Relaxed structures: I-42d CuInS2(101) on P63/mmc AgAlO2(10-10)

2 cells of CuInS2(101) on 2 of AgAlO2(10-10), with [010] along [1-210]; the film is strained by +4.4% and −1.3% in the plane and −1.9% along its normal. The learned potential PET-MAD placed the film on the substrate, for up to three pairs of terminations. DFT then relaxed up to 6 Å on each side of the interface, with the rest of the substrate held and the rest of the film rigid, and the same atoms of each slab alone.

The interface (32 Ag, 32 Al, 20 Cu, 20 In, 64 O and 40 S atoms), relaxed in r2SCAN+rVV10:
208
Lattice="5.7384 0 0 0 12.2236 0 0 0 57.6" pbc="T T F"
Ag 0.002 3.053 6.809
Ag 2.872 3.053 6.809
O 2.868 0.948 6.99
O 5.737 0.948 6.99
O 2.867 5.158 6.99
O 5.737 5.158 6.99
Al 1.434 0.211 7.827
Al 4.303 0.211 7.827
Al 1.434 5.895 7.827
Al 4.303 5.895 7.827
O 2.868 7.041 8.529
O 5.737 7.041 8.529
Ag 0.001 9.167 8.53
Ag 2.87 9.167 8.53
O 2.868 11.29 8.53
O 5.737 11.29 8.53
Ag 1.435 3.055 9.407
Ag 4.304 3.055 9.407
O 1.435 0.957 9.515
O 4.304 0.957 9.515
O 1.434 5.152 9.516
O 4.303 5.152 9.516
Al 0 6.134 10.279
Al 2.869 6.134 10.279
Al 0 12.2 10.28
Al 2.869 12.2 10.28
O 1.435 7.079 11.095
O 4.304 7.079 11.095
Ag 1.436 9.167 11.066
Ag 4.305 9.167 11.066
O 1.434 11.254 11.096
O 4.303 11.254 11.096
O 0 0.942 11.937
O 2.869 0.942 11.937
Ag 0.001 3.056 11.912
Ag 2.87 3.056 11.912
O 0 5.169 11.937
O 2.869 5.169 11.937
Al 1.435 0 12.758
Al 4.304 0 12.758
Al 1.435 6.112 12.758
Al 4.304 6.112 12.758
O 0 7.065 13.586
O 2.869 7.065 13.586
Ag 0 9.168 13.586
Ag 2.869 9.168 13.586
O 0 11.27 13.586
O 2.869 11.27 13.586
O 1.435 0.954 14.414
O 4.304 0.954 14.414
Ag 1.435 3.056 14.414
Ag 4.304 3.056 14.414
O 1.435 5.158 14.414
O 4.304 5.158 14.414
Al 0 0 15.242
Al 2.869 0 15.242
Al 0 6.112 15.242
Al 2.869 6.112 15.242
O 1.435 7.065 16.071
O 4.304 7.065 16.071
Ag 1.435 9.168 16.071
Ag 4.304 9.168 16.071
O 1.435 11.27 16.071
O 4.304 11.27 16.071
O 0 0.954 16.899
O 2.869 0.954 16.899
Ag 0 3.056 16.899
Ag 2.869 3.056 16.899
O 0 5.158 16.899
O 2.869 5.158 16.899
Al 1.435 0 17.727
Al 4.304 0 17.727
Al 1.435 6.112 17.727
Al 4.304 6.112 17.727
O 0 7.065 18.556
O 2.869 7.065 18.556
Ag 0 9.168 18.556
Ag 2.869 9.168 18.556
O 0 11.27 18.556
O 2.869 11.27 18.556
O 1.435 0.954 19.384
O 4.304 0.954 19.384
Ag 1.435 3.056 19.384
Ag 4.304 3.056 19.384
O 1.435 5.158 19.384
O 4.304 5.158 19.384
Al 0 0 20.212
Al 2.869 0 20.212
Al 0 6.112 20.212
Al 2.869 6.112 20.212
O 1.432 7.064 21.047
O 4.307 7.065 21.042
O 1.435 11.268 21.04
O 4.304 11.269 21.044
Ag 1.431 9.166 21.068
Ag 4.304 9.166 21.068
O 0.001 0.948 21.88
O 2.87 0.947 21.879
Ag 0 3.05 21.925
Ag 2.871 3.053 21.931
O 5.737 5.149 21.862
O 2.872 5.155 21.861
Al 1.435 0.007 22.681
Al 4.305 0.01 22.681
Al 1.432 6.082 22.677
Al 4.308 6.086 22.678
O 5.726 7.038 23.526
O 2.882 7.075 23.494
O 0.011 11.239 23.499
O 2.86 11.244 23.502
Ag 5.729 9.135 23.617
Ag 2.863 9.157 23.599
O 1.457 5.106 24.321
O 1.438 0.924 24.384
O 4.304 0.959 24.373
O 4.289 5.142 24.358
Ag 1.438 3.018 24.487
Ag 4.306 3.049 24.503
Al 2.841 6.195 25.102
Al 2.896 12.102 25.128
Al 5.717 12.103 25.127
Al 0.026 6.096 25.155
O 1.428 6.894 25.962
O 4.316 11.372 25.981
O 4.273 6.768 26.158
Ag 1.359 9.051 26.167
Ag 4.309 9.134 26.18
O 1.417 11.514 26.151
S 0.041 3.989 27.2
In 4.551 5.939 28.159
S 2.796 9.534 28.181
In 1.833 11.749 28.265
S 3.133 1.583 28.502
S 0.331 7.683 28.901
In 1.51 3.379 29.134
In 4.653 9.468 29.743
S 2.982 5.26 29.974
S 0.146 11.567 30.102
Cu 4.354 1.1 30.421
Cu 1.653 7.011 30.665
S 0.047 2.799 31.102
S 2.824 8.88 31.359
Cu 4.393 4.558 31.702
Cu 1.556 10.783 31.798
S 3.066 0.276 32.199
S 0.126 6.301 32.252
In 1.597 2.113 33.004
In 4.467 8.225 33.004
S 3.172 3.953 33.596
S 0.303 10.065 33.596
In 1.597 5.791 34.194
In 4.467 11.903 34.194
S 0.157 1.571 34.956
S 3.026 7.683 34.956
Cu 4.471 3.341 35.405
Cu 1.601 9.453 35.405
S 0.017 5.158 36.013
S 2.886 11.27 36.013
Cu 1.6 0.868 36.621
Cu 4.469 6.98 36.621
S 3.027 2.632 37.067
S 0.158 8.744 37.067
In 1.597 4.519 37.834
In 4.467 10.631 37.834
S 0.303 0.248 38.427
S 3.172 6.36 38.427
In 4.467 2.086 39.024
In 1.597 8.198 39.024
S 0.157 3.978 39.787
S 3.026 10.089 39.787
Cu 4.471 5.747 40.236
Cu 1.601 11.859 40.236
S 2.886 1.453 40.844
S 0.017 7.565 40.844
Cu 1.6 3.275 41.451
Cu 4.469 9.387 41.451
S 3.027 5.039 41.897
S 0.158 11.151 41.897
In 4.467 0.814 42.664
In 1.597 6.926 42.664
S 0.303 2.655 43.257
S 3.172 8.767 43.257
In 4.467 4.493 43.855
In 1.597 10.605 43.855
S 3.026 0.273 44.617
S 0.157 6.384 44.617
Cu 1.601 2.042 45.066
Cu 4.471 8.154 45.066
S 2.886 3.86 45.674
S 0.017 9.972 45.674
Cu 1.598 5.672 46.294
Cu 4.468 11.784 46.294
S 0.167 1.317 46.717
S 3.036 7.429 46.717
In 4.464 3.183 47.48
In 1.595 9.295 47.48
S 0.225 5.088 48.059
S 3.095 11.2 48.059
In 1.483 0.773 48.796
In 4.352 6.885 48.796
S 2.877 2.801 49.38
S 0.007 8.912 49.38
Cu 1.883 4.946 49.527
Cu 4.752 11.057 49.527
Cu 4.439 1.543 50.149
Cu 1.57 7.655 50.149
S 0.214 0.189 50.793
S 3.084 6.301 50.793

The strained slab of I-42d CuInS2(101) alone (20 Cu, 20 In and 40 S atoms), relaxed in r2SCAN+rVV10:
80
Lattice="5.7384 0 0 0 12.2236 0 0 0 38.4" pbc="T T F"
S 0.115 3.811 7.529
S 2.985 9.922 7.531
S 3.225 1.5 8.738
S 0.355 7.61 8.736
In 4.858 5.538 8.816
In 1.99 11.651 8.816
In 1.607 3.228 9.354
In 4.478 9.339 9.355
S 2.914 5.213 10.245
S 0.046 11.325 10.244
Cu 4.391 0.937 10.631
Cu 1.522 7.048 10.63
S 0.038 2.686 11.258
S 2.907 8.797 11.258
Cu 4.473 4.505 11.816
Cu 1.603 10.616 11.816
S 3.013 0.169 12.328
S 0.145 6.28 12.33
In 1.599 2.065 13.082
In 4.468 8.177 13.082
S 3.173 3.906 13.674
S 0.304 10.018 13.674
In 1.599 5.744 14.272
In 4.468 11.855 14.272
S 0.158 1.524 15.034
S 3.027 7.635 15.034
Cu 4.472 3.293 15.483
Cu 1.603 9.405 15.483
S 0.018 5.111 16.091
S 2.887 11.223 16.091
Cu 1.601 0.821 16.699
Cu 4.471 6.933 16.699
S 3.029 2.585 17.145
S 0.16 8.697 17.145
In 1.599 4.472 17.912
In 4.468 10.584 17.912
S 0.304 0.201 18.505
S 3.173 6.312 18.505
In 4.468 2.039 19.102
In 1.599 8.15 19.102
S 0.158 3.93 19.865
S 3.027 10.042 19.865
Cu 4.472 5.7 20.314
Cu 1.603 11.812 20.314
S 2.887 1.405 20.922
S 0.018 7.517 20.922
Cu 1.601 3.227 21.529
Cu 4.471 9.339 21.529
S 3.029 4.991 21.975
S 0.16 11.103 21.975
In 4.468 0.767 22.742
In 1.599 6.878 22.742
S 0.304 2.607 23.335
S 3.173 8.719 23.335
In 4.468 4.445 23.933
In 1.599 10.557 23.933
S 3.027 0.225 24.695
S 0.158 6.337 24.695
Cu 1.603 1.995 25.144
Cu 4.472 8.106 25.144
S 2.887 3.812 25.752
S 0.018 9.924 25.752
Cu 1.6 5.625 26.372
Cu 4.469 11.737 26.372
S 0.169 1.27 26.795
S 3.038 7.381 26.795
In 4.466 3.135 27.558
In 1.597 9.247 27.558
S 0.227 5.04 28.137
S 3.096 11.152 28.137
In 1.485 0.726 28.874
In 4.354 6.837 28.874
S 2.878 2.753 29.458
S 0.009 8.865 29.458
Cu 1.884 4.898 29.605
Cu 4.753 11.01 29.605
Cu 4.44 1.496 30.227
Cu 1.571 7.607 30.227
S 0.216 0.141 30.871
S 3.085 6.253 30.871

The interface (32 Ag, 32 Al, 20 Cu, 20 In, 64 O and 40 S atoms), relaxed in r2SCAN+rVV10:
208
Lattice="5.7384 0 0 0 12.2236 0 0 0 57.6" pbc="T T F"
Ag 0.002 3.053 6.661
Ag 2.872 3.053 6.661
O 2.868 0.948 6.842
O 5.737 0.948 6.842
O 2.867 5.158 6.842
O 5.737 5.158 6.842
Al 1.434 0.211 7.679
Al 4.303 0.211 7.679
Al 1.434 5.895 7.678
Al 4.303 5.895 7.678
O 2.868 7.041 8.381
O 5.737 7.041 8.381
Ag 0.001 9.167 8.383
Ag 2.87 9.167 8.383
O 2.868 11.29 8.382
O 5.737 11.29 8.382
Ag 1.435 3.055 9.259
Ag 4.304 3.055 9.259
O 1.435 0.957 9.367
O 4.304 0.957 9.367
O 1.434 5.152 9.368
O 4.303 5.152 9.368
Al 0 6.134 10.131
Al 2.869 6.134 10.131
Al 0 12.2 10.132
Al 2.869 12.2 10.132
O 1.435 7.079 10.947
O 4.304 7.079 10.947
Ag 1.436 9.167 10.918
Ag 4.305 9.167 10.918
O 1.434 11.254 10.948
O 4.303 11.254 10.948
O 0 0.942 11.789
O 2.869 0.942 11.789
Ag 0.001 3.056 11.764
Ag 2.87 3.056 11.764
O 0 5.169 11.789
O 2.869 5.169 11.789
Al 1.435 0 12.61
Al 4.304 0 12.61
Al 1.435 6.112 12.61
Al 4.304 6.112 12.61
O 0 7.065 13.438
O 2.869 7.065 13.438
Ag 0 9.168 13.438
Ag 2.869 9.168 13.438
O 0 11.27 13.438
O 2.869 11.27 13.438
O 1.435 0.954 14.266
O 4.304 0.954 14.266
Ag 1.435 3.056 14.266
Ag 4.304 3.056 14.266
O 1.435 5.158 14.266
O 4.304 5.158 14.266
Al 0 0 15.095
Al 2.869 0 15.095
Al 0 6.112 15.095
Al 2.869 6.112 15.095
O 1.435 7.065 15.923
O 4.304 7.065 15.923
Ag 1.435 9.168 15.923
Ag 4.304 9.168 15.923
O 1.435 11.27 15.923
O 4.304 11.27 15.923
O 0 0.954 16.751
O 2.869 0.954 16.751
Ag 0 3.056 16.751
Ag 2.869 3.056 16.751
O 0 5.158 16.751
O 2.869 5.158 16.751
Al 1.435 0 17.579
Al 4.304 0 17.579
Al 1.435 6.112 17.579
Al 4.304 6.112 17.579
O 0 7.065 18.407
O 2.869 7.065 18.407
Ag 0 9.168 18.407
Ag 2.869 9.168 18.407
O 0 11.27 18.407
O 2.869 11.27 18.407
O 1.435 0.954 19.236
O 4.304 0.954 19.236
Ag 1.435 3.056 19.236
Ag 4.304 3.056 19.236
O 1.435 5.158 19.236
O 4.304 5.158 19.236
Al 0 0 20.064
Al 2.869 0 20.064
Al 0 6.112 20.064
Al 2.869 6.112 20.064
O 1.435 7.064 20.883
O 4.303 7.063 20.884
Ag 1.431 9.171 20.92
Ag 4.304 9.171 20.917
O 1.434 11.28 20.902
O 4.304 11.28 20.899
O 0.001 0.972 21.722
O 2.869 0.968 21.724
O 0.002 5.157 21.732
O 2.867 5.16 21.733
Ag 0.001 3.064 21.775
Ag 2.866 3.063 21.78
Al 1.435 0.04 22.538
Al 4.306 0.04 22.538
Al 1.434 6.11 22.53
Al 4.304 6.105 22.526
O 0.002 7.099 23.305
O 2.866 7.104 23.31
Ag 2.869 9.194 23.441
O 2.877 11.283 23.353
O 5.734 11.298 23.358
Ag 5.722 9.199 23.461
O 1.444 0.999 24.24
O 4.298 0.987 24.239
O 4.3 5.186 24.248
Ag 4.301 3.087 24.334
O 1.438 5.21 24.281
Ag 1.429 3.104 24.359
Al 2.888 6.327 24.966
Al 5.722 6.307 24.958
Al 2.858 12.123 24.984
Al 0.018 12.158 24.992
O 4.317 7.043 25.806
O 1.421 7.062 25.825
O 1.432 11.412 25.854
O 4.316 11.473 25.934
Ag 1.389 9.289 25.993
Ag 4.304 9.238 26.115
Cu 4.491 0.587 27.457
S 5.707 2.412 27.462
Cu 1.353 7.049 27.856
S 2.82 8.664 28.178
Cu 4.652 3.872 28.759
S 2.882 0.034 28.944
S 5.675 5.912 29.018
Cu 1.754 10.362 29.094
In 1.318 1.914 29.485
In 4.388 7.899 29.845
S 3 3.641 30.246
S 0.088 9.855 30.415
In 1.501 5.516 30.931
In 4.288 11.752 30.937
S 0.075 1.357 31.616
S 2.858 7.413 31.755
Cu 4.322 3.078 32.089
Cu 1.465 9.208 32.142
S 5.619 4.901 32.742
S 2.75 11.013 32.742
Cu 1.464 0.611 33.349
Cu 4.333 6.723 33.349
S 2.891 2.375 33.795
S 0.022 8.487 33.795
In 1.461 4.263 34.562
In 4.33 10.374 34.562
S 3.036 6.103 35.155
S 0.167 12.215 35.155
In 4.33 1.829 35.753
In 1.461 7.941 35.753
S 0.021 3.721 36.515
S 2.89 9.833 36.515
Cu 4.334 5.49 36.964
Cu 1.465 11.602 36.964
S 2.75 1.196 37.572
S 5.619 7.308 37.572
Cu 1.464 3.018 38.18
Cu 4.333 9.13 38.18
S 2.891 4.782 38.625
S 0.022 10.894 38.625
In 4.33 0.557 39.393
In 1.461 6.669 39.393
S 0.167 2.398 39.986
S 3.036 8.51 39.986
In 4.33 4.236 40.583
In 1.461 10.348 40.583
S 2.89 0.016 41.346
S 0.021 6.127 41.346
Cu 1.465 1.785 41.795
Cu 4.334 7.897 41.795
S 2.75 3.603 42.403
S 5.619 9.715 42.403
Cu 1.464 5.425 43.01
Cu 4.333 11.537 43.01
S 0.022 1.077 43.456
S 2.891 7.189 43.456
In 4.33 2.964 44.223
In 1.461 9.076 44.223
S 0.167 4.804 44.816
S 3.036 10.916 44.816
In 1.461 0.531 45.414
In 4.33 6.643 45.414
S 2.871 2.432 46.163
S 0.002 8.544 46.163
Cu 1.462 4.212 46.678
Cu 4.331 10.324 46.678
S 2.766 6.028 47.234
S 5.635 12.139 47.234
Cu 4.248 1.668 47.861
Cu 1.379 7.78 47.861
S 5.643 3.498 48.247
S 2.774 9.61 48.247
In 4.34 5.488 49.135
In 1.471 11.599 49.135
In 1.848 3.176 49.681
In 4.717 9.288 49.681
S 3.085 1.105 49.756
S 0.215 7.217 49.756
S 2.855 4.901 50.963
S 5.724 11.013 50.963

The strained slab of I-42d CuInS2(101) alone (20 Cu, 20 In and 40 S atoms), relaxed in r2SCAN+rVV10:
80
Lattice="5.7384 0 0 0 12.2236 0 0 0 38.4" pbc="T T F"
S 0.087 2.502 7.525
S 2.957 8.614 7.525
Cu 4.306 1.141 8.124
Cu 1.436 7.254 8.124
Cu 4.635 3.855 8.799
Cu 1.765 9.965 8.799
S 5.634 5.994 8.925
S 2.765 12.105 8.924
In 1.355 1.892 9.524
In 4.224 8.004 9.525
S 2.973 3.689 10.245
S 0.103 9.801 10.246
In 1.47 5.599 10.846
In 4.339 11.712 10.846
S 0.047 1.353 11.6
S 2.916 7.464 11.6
Cu 4.338 3.106 12.021
Cu 1.469 9.218 12.021
S 5.63 4.922 12.65
S 2.76 11.034 12.65
Cu 1.474 0.632 13.258
Cu 4.343 6.744 13.258
S 2.902 2.396 13.703
S 0.033 8.508 13.703
In 1.472 4.284 14.471
In 4.341 10.395 14.471
S 0.177 0.012 15.063
S 3.046 6.124 15.063
In 4.341 1.85 15.661
In 1.472 7.962 15.661
S 0.031 3.742 16.424
S 2.9 9.854 16.424
Cu 4.345 5.511 16.872
Cu 1.476 11.623 16.872
S 2.76 1.217 17.48
S 5.63 7.329 17.48
Cu 1.474 3.039 18.088
Cu 4.343 9.151 18.088
S 2.902 4.803 18.534
S 0.033 10.915 18.534
In 4.341 0.578 19.301
In 1.472 6.69 19.301
S 0.177 2.419 19.894
S 3.046 8.531 19.894
In 4.341 4.257 20.492
In 1.472 10.369 20.492
S 2.9 0.037 21.254
S 0.031 6.148 21.254
Cu 1.476 1.806 21.703
Cu 4.345 7.918 21.703
S 2.76 3.624 22.311
S 5.63 9.736 22.311
Cu 1.474 5.446 22.918
Cu 4.343 11.557 22.918
S 0.033 1.098 23.364
S 2.902 7.21 23.364
In 4.341 2.985 24.131
In 1.472 9.097 24.131
S 0.177 4.825 24.724
S 3.046 10.937 24.724
In 1.472 0.552 25.322
In 4.341 6.664 25.322
S 2.882 2.453 26.072
S 0.013 8.565 26.072
Cu 1.473 4.233 26.587
Cu 4.342 10.345 26.587
S 2.776 6.049 27.142
S 5.645 12.16 27.142
Cu 4.258 1.689 27.769
Cu 1.389 7.801 27.769
S 5.654 3.519 28.155
S 2.785 9.631 28.155
In 4.351 5.509 29.044
In 1.482 11.62 29.044
In 1.858 3.197 29.589
In 4.727 9.309 29.589
S 3.095 1.126 29.664
S 0.226 7.238 29.664
S 2.865 4.922 30.871
S 5.735 11.034 30.871
